Relaxed structures from a DFT study of adsorbed atomic F on the (111) surface of Cu (Fm-3m); unreconstructed, with the B step (close-packed, with a triangular microfacet), on the vicinal (332) surface with terraces 11.7 Å wide, one F per 7.6 Å of step

They can include metastable forms, forms that only their symmetry keeps from distorting, and reference structures, such as a clean host or a free molecule. Many lattices were held, and may come from another functional.

A slab (81 Cu and 1 F atoms), relaxed in PBEsol with the first 39 atoms held:
82
Lattice="7.5721 0 0 0 11.8387 0 0 0 23.9" pbc="T T F"
Cu 1.262 7.534 5.503
Cu 3.786 7.534 5.503
Cu 6.31 7.534 5.503
Cu 0 9.686 5.884
Cu 2.524 9.686 5.884
Cu 5.048 9.686 5.884
Cu 1.262 0 6.264
Cu 3.786 0 6.264
Cu 6.31 0 6.264
Cu 0 2.152 6.645
Cu 2.524 2.152 6.645
Cu 5.048 2.152 6.645
Cu 1.262 4.305 7.025
Cu 3.786 4.305 7.025
Cu 6.31 4.305 7.025
Cu 0 6.457 7.406
Cu 2.524 6.457 7.406
Cu 5.048 6.457 7.406
Cu 1.262 8.61 7.786
Cu 3.786 8.61 7.786
Cu 6.31 8.61 7.786
Cu 0 10.762 8.167
Cu 2.524 10.762 8.167
Cu 5.048 10.762 8.167
Cu 1.262 1.076 8.547
Cu 3.786 1.076 8.547
Cu 6.31 1.076 8.547
Cu 0 3.229 8.928
Cu 2.524 3.229 8.928
Cu 5.048 3.229 8.928
Cu 1.262 5.381 9.308
Cu 3.786 5.381 9.308
Cu 6.31 5.381 9.308
Cu 0 7.534 9.689
Cu 2.524 7.534 9.689
Cu 5.048 7.534 9.689
Cu 1.262 9.686 10.069
Cu 3.786 9.686 10.069
Cu 6.31 9.686 10.069
Cu 0.004 11.836 10.437
Cu 2.52 11.836 10.437
Cu 5.048 11.829 10.437
Cu 1.262 2.154 10.805
Cu 3.782 2.151 10.806
Cu 6.314 2.151 10.806
Cu 0 4.311 11.181
Cu 2.524 4.311 11.181
Cu 5.048 4.312 11.18
Cu 3.786 6.449 11.575
Cu 6.31 6.449 11.575
Cu 1.262 6.451 11.573
Cu 0.001 8.604 11.975
Cu 2.523 8.604 11.975
Cu 5.048 8.59 11.951
Cu 3.776 10.749 12.331
Cu 6.32 10.749 12.331
Cu 1.262 10.753 12.35
Cu 0.011 1.07 12.703
Cu 2.513 1.07 12.703
Cu 5.048 1.083 12.673
Cu 3.787 3.248 13.044
Cu 6.309 3.248 13.044
Cu 1.262 3.251 13.046
Cu 2.526 5.433 13.493
Cu 5.048 5.438 13.495
Cu 7.57 5.433 13.493
Cu 1.262 7.528 13.845
Cu 3.792 7.546 13.862
Cu 6.304 7.546 13.862
Cu 5.048 9.695 14.203
Cu 2.567 9.669 14.251
Cu 7.529 9.669 14.251
Cu 1.262 0.044 14.632
Cu 3.81 0.022 14.553
Cu 6.286 0.022 14.553
Cu 5.048 2.148 14.936
Cu 2.529 2.151 14.938
Cu 7.567 2.151 14.938
Cu 1.262 4.258 15.245
Cu 3.786 4.257 15.244
Cu 6.31 4.257 15.244
F 1.262 10.168 15.786

A slab (81 Cu and 1 F atoms), relaxed in PBEsol with the first 39 atoms held:
82
Lattice="7.5721 0 0 0 11.8387 0 0 0 23.9" pbc="T T F"
Cu 1.262 7.534 5.503
Cu 3.786 7.534 5.503
Cu 6.31 7.534 5.503
Cu 0 9.686 5.884
Cu 2.524 9.686 5.884
Cu 5.048 9.686 5.884
Cu 1.262 0 6.264
Cu 3.786 0 6.264
Cu 6.31 0 6.264
Cu 0 2.152 6.645
Cu 2.524 2.152 6.645
Cu 5.048 2.152 6.645
Cu 1.262 4.305 7.025
Cu 3.786 4.305 7.025
Cu 6.31 4.305 7.025
Cu 0 6.457 7.406
Cu 2.524 6.457 7.406
Cu 5.048 6.457 7.406
Cu 1.262 8.61 7.786
Cu 3.786 8.61 7.786
Cu 6.31 8.61 7.786
Cu 0 10.762 8.167
Cu 2.524 10.762 8.167
Cu 5.048 10.762 8.167
Cu 1.262 1.076 8.547
Cu 3.786 1.076 8.547
Cu 6.31 1.076 8.547
Cu 0 3.229 8.928
Cu 2.524 3.229 8.928
Cu 5.048 3.229 8.928
Cu 1.262 5.381 9.308
Cu 3.786 5.381 9.308
Cu 6.31 5.381 9.308
Cu 0 7.534 9.689
Cu 2.524 7.534 9.689
Cu 5.048 7.534 9.689
Cu 1.262 9.686 10.069
Cu 3.786 9.686 10.069
Cu 6.31 9.686 10.069
Cu 0 11.836 10.44
Cu 2.521 11.835 10.436
Cu 5.051 11.835 10.436
Cu 3.786 2.14 10.82
Cu 1.26 2.151 10.806
Cu 6.312 2.151 10.806
Cu 0 4.308 11.181
Cu 2.523 4.309 11.178
Cu 5.049 4.309 11.178
Cu 1.261 6.448 11.57
Cu 3.786 6.449 11.573
Cu 6.311 6.448 11.57
Cu 0 8.605 11.982
Cu 2.521 8.591 11.953
Cu 5.051 8.591 11.953
Cu 1.258 10.756 12.344
Cu 3.786 10.761 12.313
Cu 6.314 10.756 12.344
Cu 0 1.067 12.709
Cu 2.507 1.068 12.71
Cu 5.065 1.068 12.71
Cu 1.265 3.249 13.047
Cu 3.786 3.247 13.043
Cu 6.307 3.249 13.047
Cu 0 5.436 13.489
Cu 2.524 5.436 13.487
Cu 5.048 5.436 13.487
Cu 1.272 7.539 13.863
Cu 3.786 7.543 13.871
Cu 6.3 7.539 13.863
Cu 0 9.625 14.239
Cu 2.549 9.684 14.187
Cu 5.023 9.684 14.187
Cu 1.316 0.031 14.628
Cu 3.786 0.004 14.568
Cu 6.256 0.031 14.628
Cu 0 2.182 14.923
Cu 2.529 2.161 14.942
Cu 5.043 2.161 14.942
Cu 1.266 4.274 15.243
Cu 3.786 4.267 15.24
Cu 6.306 4.274 15.243
F 0 10.877 15.871

A slab (81 Cu and 1 F atoms), relaxed in PBEsol with the first 39 atoms held:
82
Lattice="7.5721 0 0 0 11.8387 0 0 0 23.9" pbc="T T F"
Cu 1.262 7.534 5.503
Cu 3.786 7.534 5.503
Cu 6.31 7.534 5.503
Cu 0 9.686 5.884
Cu 2.524 9.686 5.884
Cu 5.048 9.686 5.884
Cu 1.262 0 6.264
Cu 3.786 0 6.264
Cu 6.31 0 6.264
Cu 0 2.152 6.645
Cu 2.524 2.152 6.645
Cu 5.048 2.152 6.645
Cu 1.262 4.305 7.025
Cu 3.786 4.305 7.025
Cu 6.31 4.305 7.025
Cu 0 6.457 7.406
Cu 2.524 6.457 7.406
Cu 5.048 6.457 7.406
Cu 1.262 8.61 7.786
Cu 3.786 8.61 7.786
Cu 6.31 8.61 7.786
Cu 0 10.762 8.167
Cu 2.524 10.762 8.167
Cu 5.048 10.762 8.167
Cu 1.262 1.076 8.547
Cu 3.786 1.076 8.547
Cu 6.31 1.076 8.547
Cu 0 3.229 8.928
Cu 2.524 3.229 8.928
Cu 5.048 3.229 8.928
Cu 1.262 5.381 9.308
Cu 3.786 5.381 9.308
Cu 6.31 5.381 9.308
Cu 0 7.534 9.689
Cu 2.524 7.534 9.689
Cu 5.048 7.534 9.689
Cu 1.262 9.686 10.069
Cu 3.786 9.686 10.069
Cu 6.31 9.686 10.069
Cu 0.001 0.004 10.443
Cu 2.523 0.004 10.443
Cu 5.048 11.837 10.431
Cu 1.262 2.155 10.819
Cu 3.784 2.154 10.809
Cu 6.312 2.154 10.809
Cu 0.002 4.31 11.186
Cu 2.522 4.31 11.186
Cu 5.048 4.301 11.191
Cu 3.781 6.446 11.577
Cu 6.315 6.446 11.577
Cu 1.262 6.451 11.576
Cu 0.001 8.589 11.96
Cu 2.523 8.589 11.96
Cu 5.048 8.587 11.959
Cu 1.262 10.753 12.319
Cu 3.785 10.751 12.321
Cu 6.311 10.751 12.321
Cu 0.001 1.085 12.721
Cu 2.523 1.085 12.721
Cu 5.048 1.069 12.683
Cu 1.262 3.247 13.083
Cu 3.773 3.236 13.061
Cu 6.323 3.236 13.061
Cu 0.009 5.439 13.505
Cu 2.515 5.439 13.505
Cu 5.048 5.446 13.475
Cu 1.262 7.558 13.881
Cu 3.785 7.555 13.872
Cu 6.311 7.555 13.872
Cu 2.526 9.688 14.216
Cu 5.048 9.692 14.213
Cu 7.57 9.688 14.216
Cu 1.262 11.804 14.563
Cu 3.791 11.818 14.573
Cu 6.305 11.818 14.573
Cu 5.048 2.121 14.93
Cu 2.557 2.103 14.995
Cu 7.539 2.103 14.995
Cu 3.816 4.27 15.224
Cu 6.28 4.27 15.224
Cu 1.262 4.316 15.273
F 1.262 2.731 16.542

A slab (81 Cu and 1 F atoms), relaxed in PBEsol with the first 39 atoms held:
82
Lattice="7.5721 0 0 0 11.8387 0 0 0 23.9" pbc="T T F"
Cu 1.262 7.534 5.503
Cu 3.786 7.534 5.503
Cu 6.31 7.534 5.503
Cu 0 9.686 5.884
Cu 2.524 9.686 5.884
Cu 5.048 9.686 5.884
Cu 1.262 0 6.264
Cu 3.786 0 6.264
Cu 6.31 0 6.264
Cu 0 2.152 6.645
Cu 2.524 2.152 6.645
Cu 5.048 2.152 6.645
Cu 1.262 4.305 7.025
Cu 3.786 4.305 7.025
Cu 6.31 4.305 7.025
Cu 0 6.457 7.406
Cu 2.524 6.457 7.406
Cu 5.048 6.457 7.406
Cu 1.262 8.61 7.786
Cu 3.786 8.61 7.786
Cu 6.31 8.61 7.786
Cu 0 10.762 8.167
Cu 2.524 10.762 8.167
Cu 5.048 10.762 8.167
Cu 1.262 1.076 8.547
Cu 3.786 1.076 8.547
Cu 6.31 1.076 8.547
Cu 0 3.229 8.928
Cu 2.524 3.229 8.928
Cu 5.048 3.229 8.928
Cu 1.262 5.381 9.308
Cu 3.786 5.381 9.308
Cu 6.31 5.381 9.308
Cu 0 7.534 9.689
Cu 2.524 7.534 9.689
Cu 5.048 7.534 9.689
Cu 1.262 9.686 10.069
Cu 3.786 9.686 10.069
Cu 6.31 9.686 10.069
Cu 0 0 10.434
Cu 2.524 0.003 10.436
Cu 5.048 0 10.434
Cu 1.262 2.162 10.816
Cu 3.786 2.162 10.816
Cu 6.31 2.156 10.807
Cu 0.001 4.312 11.185
Cu 2.524 4.306 11.19
Cu 5.047 4.312 11.185
Cu 1.261 6.45 11.58
Cu 3.788 6.45 11.58
Cu 6.31 6.443 11.587
Cu 2.524 8.595 11.96
Cu 5.049 8.593 11.958
Cu 7.571 8.593 11.958
Cu 1.263 10.754 12.323
Cu 3.785 10.754 12.323
Cu 6.31 10.753 12.323
Cu 0.001 1.076 12.69
Cu 2.524 1.086 12.691
Cu 5.047 1.076 12.69
Cu 6.31 3.244 13.049
Cu 1.258 3.272 13.098
Cu 3.79 3.272 13.098
Cu 0.007 5.434 13.511
Cu 2.524 5.436 13.485
Cu 5.041 5.434 13.511
Cu 1.262 7.561 13.868
Cu 3.786 7.561 13.868
Cu 6.31 7.556 13.872
Cu -0.001 9.697 14.215
Cu 2.524 9.694 14.217
Cu 5.049 9.697 14.215
Cu 1.26 11.827 14.577
Cu 3.788 11.827 14.577
Cu 6.31 11.835 14.575
Cu 0.001 2.124 14.933
Cu 2.524 2.104 14.917
Cu 5.047 2.124 14.933
Cu 6.31 4.229 15.231
Cu 1.23 4.278 15.343
Cu 3.818 4.278 15.343
F 2.524 4.7 16.721

A slab (81 Cu and 1 F atoms), relaxed in PBEsol with the first 39 atoms held:
82
Lattice="7.5721 0 0 0 11.8387 0 0 0 23.9" pbc="T T F"
Cu 1.262 7.534 5.503
Cu 3.786 7.534 5.503
Cu 6.31 7.534 5.503
Cu 0 9.686 5.884
Cu 2.524 9.686 5.884
Cu 5.048 9.686 5.884
Cu 1.262 0 6.264
Cu 3.786 0 6.264
Cu 6.31 0 6.264
Cu 0 2.152 6.645
Cu 2.524 2.152 6.645
Cu 5.048 2.152 6.645
Cu 1.262 4.305 7.025
Cu 3.786 4.305 7.025
Cu 6.31 4.305 7.025
Cu 0 6.457 7.406
Cu 2.524 6.457 7.406
Cu 5.048 6.457 7.406
Cu 1.262 8.61 7.786
Cu 3.786 8.61 7.786
Cu 6.31 8.61 7.786
Cu 0 10.762 8.167
Cu 2.524 10.762 8.167
Cu 5.048 10.762 8.167
Cu 1.262 1.076 8.547
Cu 3.786 1.076 8.547
Cu 6.31 1.076 8.547
Cu 0 3.229 8.928
Cu 2.524 3.229 8.928
Cu 5.048 3.229 8.928
Cu 1.262 5.381 9.308
Cu 3.786 5.381 9.308
Cu 6.31 5.381 9.308
Cu 0 7.534 9.689
Cu 2.524 7.534 9.689
Cu 5.048 7.534 9.689
Cu 1.262 9.686 10.069
Cu 3.786 9.686 10.069
Cu 6.31 9.686 10.069
Cu 0 -0.001 10.43
Cu 2.52 11.833 10.436
Cu 5.052 11.833 10.436
Cu 1.261 2.154 10.806
Cu 3.786 2.153 10.806
Cu 6.311 2.154 10.806
Cu 0 4.312 11.183
Cu 2.524 4.315 11.183
Cu 5.049 4.315 11.183
Cu 1.26 6.453 11.58
Cu 3.786 6.451 11.577
Cu 6.312 6.453 11.58
Cu 0 8.605 11.978
Cu 2.52 8.595 11.961
Cu 5.052 8.595 11.961
Cu 1.253 10.746 12.338
Cu 6.319 10.746 12.338
Cu 3.786 10.757 12.322
Cu 0 1.072 12.691
Cu 2.523 1.075 12.687
Cu 5.049 1.075 12.687
Cu 1.263 3.247 13.05
Cu 3.786 3.245 13.05
Cu 6.309 3.247 13.05
Cu 0 5.433 13.497
Cu 2.526 5.433 13.5
Cu 5.046 5.433 13.5
Cu 1.276 7.542 13.861
Cu 6.296 7.542 13.861
Cu 3.786 7.554 13.873
Cu 2.545 9.702 14.208
Cu 5.027 9.702 14.208
Cu 0 9.693 14.262
Cu 1.274 0.025 14.57
Cu 3.786 0.008 14.573
Cu 6.298 0.025 14.57
Cu 0 2.139 14.94
Cu 2.526 2.137 14.942
Cu 5.046 2.137 14.942
Cu 1.263 4.248 15.246
Cu 3.786 4.246 15.248
Cu 6.309 4.248 15.246
F 0 9.374 16.07

A slab (81 Cu and 1 F atoms), relaxed in PBEsol with the first 39 atoms held:
82
Lattice="7.5721 0 0 0 11.8387 0 0 0 23.9" pbc="T T F"
Cu 1.262 7.534 5.503
Cu 3.786 7.534 5.503
Cu 6.31 7.534 5.503
Cu 0 9.686 5.884
Cu 2.524 9.686 5.884
Cu 5.048 9.686 5.884
Cu 1.262 0 6.264
Cu 3.786 0 6.264
Cu 6.31 0 6.264
Cu 0 2.152 6.645
Cu 2.524 2.152 6.645
Cu 5.048 2.152 6.645
Cu 1.262 4.305 7.025
Cu 3.786 4.305 7.025
Cu 6.31 4.305 7.025
Cu 0 6.457 7.406
Cu 2.524 6.457 7.406
Cu 5.048 6.457 7.406
Cu 1.262 8.61 7.786
Cu 3.786 8.61 7.786
Cu 6.31 8.61 7.786
Cu 0 10.762 8.167
Cu 2.524 10.762 8.167
Cu 5.048 10.762 8.167
Cu 1.262 1.076 8.547
Cu 3.786 1.076 8.547
Cu 6.31 1.076 8.547
Cu 0 3.229 8.928
Cu 2.524 3.229 8.928
Cu 5.048 3.229 8.928
Cu 1.262 5.381 9.308
Cu 3.786 5.381 9.308
Cu 6.31 5.381 9.308
Cu 0 7.534 9.689
Cu 2.524 7.534 9.689
Cu 5.048 7.534 9.689
Cu 1.262 9.686 10.069
Cu 3.786 9.686 10.069
Cu 6.31 9.686 10.069
Cu 0.001 0.001 10.435
Cu 2.523 0.001 10.435
Cu 5.048 11.837 10.434
Cu 1.262 2.163 10.818
Cu 3.785 2.158 10.811
Cu 6.311 2.158 10.811
Cu 0.001 4.31 11.183
Cu 2.523 4.31 11.183
Cu 5.048 4.311 11.186
Cu 3.786 6.448 11.581
Cu 6.31 6.448 11.581
Cu 1.262 6.452 11.577
Cu 2.525 8.594 11.959
Cu 5.048 8.593 11.959
Cu 7.571 8.594 11.959
Cu 1.262 10.753 12.322
Cu 3.787 10.754 12.323
Cu 6.309 10.754 12.323
Cu 0.002 1.079 12.689
Cu 2.522 1.079 12.689
Cu 5.048 1.077 12.688
Cu 1.262 3.276 13.1
Cu 3.783 3.252 13.061
Cu 6.313 3.252 13.061
Cu 0.004 5.434 13.494
Cu 2.52 5.434 13.494
Cu 5.048 5.442 13.508
Cu 1.262 7.564 13.866
Cu 3.786 7.558 13.872
Cu 6.311 7.558 13.872
Cu 2.525 9.697 14.216
Cu 5.048 9.696 14.217
Cu 7.571 9.697 14.216
Cu 1.262 11.828 14.574
Cu 3.787 11.832 14.575
Cu 6.309 11.832 14.575
Cu 2.527 2.119 14.925
Cu 5.048 2.125 14.94
Cu 7.569 2.119 14.925
Cu 3.793 4.248 15.256
Cu 6.303 4.248 15.256
Cu 1.262 4.257 15.333
F 1.262 4.89 17.015

A slab (81 Cu and 1 F atoms), relaxed in PBEsol with the first 39 atoms held:
82
Lattice="7.5721 0 0 0 11.8387 0 0 0 23.9" pbc="T T F"
Cu 1.262 7.534 5.503
Cu 3.786 7.534 5.503
Cu 6.31 7.534 5.503
Cu 0 9.686 5.884
Cu 2.524 9.686 5.884
Cu 5.048 9.686 5.884
Cu 1.262 0 6.264
Cu 3.786 0 6.264
Cu 6.31 0 6.264
Cu 0 2.152 6.645
Cu 2.524 2.152 6.645
Cu 5.048 2.152 6.645
Cu 1.262 4.305 7.025
Cu 3.786 4.305 7.025
Cu 6.31 4.305 7.025
Cu 0 6.457 7.406
Cu 2.524 6.457 7.406
Cu 5.048 6.457 7.406
Cu 1.262 8.61 7.786
Cu 3.786 8.61 7.786
Cu 6.31 8.61 7.786
Cu 0 10.762 8.167
Cu 2.524 10.762 8.167
Cu 5.048 10.762 8.167
Cu 1.262 1.076 8.547
Cu 3.786 1.076 8.547
Cu 6.31 1.076 8.547
Cu 0 3.229 8.928
Cu 2.524 3.229 8.928
Cu 5.048 3.229 8.928
Cu 1.262 5.381 9.308
Cu 3.786 5.381 9.308
Cu 6.31 5.381 9.308
Cu 0 7.534 9.689
Cu 2.524 7.534 9.689
Cu 5.048 7.534 9.689
Cu 1.262 9.686 10.069
Cu 3.786 9.686 10.069
Cu 6.31 9.686 10.069
Cu 0 11.832 10.433
Cu 2.519 11.831 10.436
Cu 5.053 11.831 10.436
Cu 1.262 2.149 10.803
Cu 3.786 2.148 10.8
Cu 6.31 2.149 10.803
Cu 0 4.307 11.175
Cu 2.524 4.306 11.179
Cu 5.048 4.306 11.179
Cu 3.786 6.445 11.57
Cu 1.261 6.456 11.596
Cu 6.311 6.456 11.596
Cu 0 8.586 11.983
Cu 2.514 8.586 11.969
Cu 5.058 8.586 11.969
Cu 1.252 10.739 12.338
Cu 6.32 10.739 12.338
Cu 3.786 10.753 12.311
Cu 0 1.07 12.688
Cu 2.525 1.067 12.685
Cu 5.047 1.067 12.685
Cu 1.265 3.229 13.047
Cu 3.786 3.231 13.046
Cu 6.308 3.229 13.047
Cu 0 5.395 13.467
Cu 2.53 5.417 13.486
Cu 5.042 5.417 13.486
Cu 1.303 7.521 13.915
Cu 6.269 7.521 13.915
Cu 3.786 7.551 13.859
Cu 2.547 9.715 14.201
Cu 5.025 9.715 14.201
Cu 0 9.739 14.27
Cu 1.268 0.012 14.577
Cu 3.786 0.004 14.579
Cu 6.304 0.012 14.577
Cu 0 2.13 14.943
Cu 2.525 2.125 14.941
Cu 5.047 2.125 14.941
Cu 1.265 4.238 15.239
Cu 3.786 4.235 15.242
Cu 6.307 4.238 15.239
F 0 8.048 15.449

A slab (81 Cu and 1 F atoms), relaxed in PBEsol with the first 39 atoms held:
82
Lattice="7.5721 0 0 0 11.8387 0 0 0 23.9" pbc="T T F"
Cu 1.262 7.534 5.503
Cu 3.786 7.534 5.503
Cu 6.31 7.534 5.503
Cu 0 9.686 5.884
Cu 2.524 9.686 5.884
Cu 5.048 9.686 5.884
Cu 1.262 0 6.264
Cu 3.786 0 6.264
Cu 6.31 0 6.264
Cu 0 2.152 6.645
Cu 2.524 2.152 6.645
Cu 5.048 2.152 6.645
Cu 1.262 4.305 7.025
Cu 3.786 4.305 7.025
Cu 6.31 4.305 7.025
Cu 0 6.457 7.406
Cu 2.524 6.457 7.406
Cu 5.048 6.457 7.406
Cu 1.262 8.61 7.786
Cu 3.786 8.61 7.786
Cu 6.31 8.61 7.786
Cu 0 10.762 8.167
Cu 2.524 10.762 8.167
Cu 5.048 10.762 8.167
Cu 1.262 1.076 8.547
Cu 3.786 1.076 8.547
Cu 6.31 1.076 8.547
Cu 0 3.229 8.928
Cu 2.524 3.229 8.928
Cu 5.048 3.229 8.928
Cu 1.262 5.381 9.308
Cu 3.786 5.381 9.308
Cu 6.31 5.381 9.308
Cu 0 7.534 9.689
Cu 2.524 7.534 9.689
Cu 5.048 7.534 9.689
Cu 1.262 9.686 10.069
Cu 3.786 9.686 10.069
Cu 6.31 9.686 10.069
Cu 0.001 0 10.432
Cu 2.523 0 10.432
Cu 5.048 11.83 10.446
Cu 1.262 2.156 10.804
Cu 3.786 2.158 10.801
Cu 6.31 2.158 10.801
Cu 0.002 4.319 11.178
Cu 2.522 4.319 11.178
Cu 5.048 4.317 11.182
Cu 1.262 6.473 11.607
Cu 3.785 6.459 11.573
Cu 6.311 6.459 11.573
Cu 0.008 8.605 11.981
Cu 2.516 8.605 11.981
Cu 5.048 8.609 11.953
Cu 1.262 10.758 12.337
Cu 3.772 10.757 12.339
Cu 6.324 10.757 12.339
Cu 2.526 1.09 12.684
Cu 5.048 1.093 12.679
Cu 7.57 1.09 12.684
Cu 1.262 3.255 13.048
Cu 3.786 3.256 13.047
Cu 6.31 3.256 13.047
Cu 2.533 5.436 13.487
Cu 5.048 5.439 13.491
Cu 7.563 5.436 13.487
Cu 3.81 7.562 13.849
Cu 6.287 7.562 13.849
Cu 1.262 7.502 13.92
Cu 5.048 9.723 14.214
Cu 2.58 9.749 14.257
Cu 7.516 9.749 14.257
Cu 3.793 0.045 14.574
Cu 6.303 0.045 14.574
Cu 1.262 0.065 14.558
Cu 2.527 2.164 14.943
Cu 5.048 2.161 14.937
Cu 7.569 2.164 14.943
Cu 1.262 4.273 15.242
Cu 3.787 4.271 15.246
Cu 6.309 4.271 15.246
F 1.262 8.804 15.528
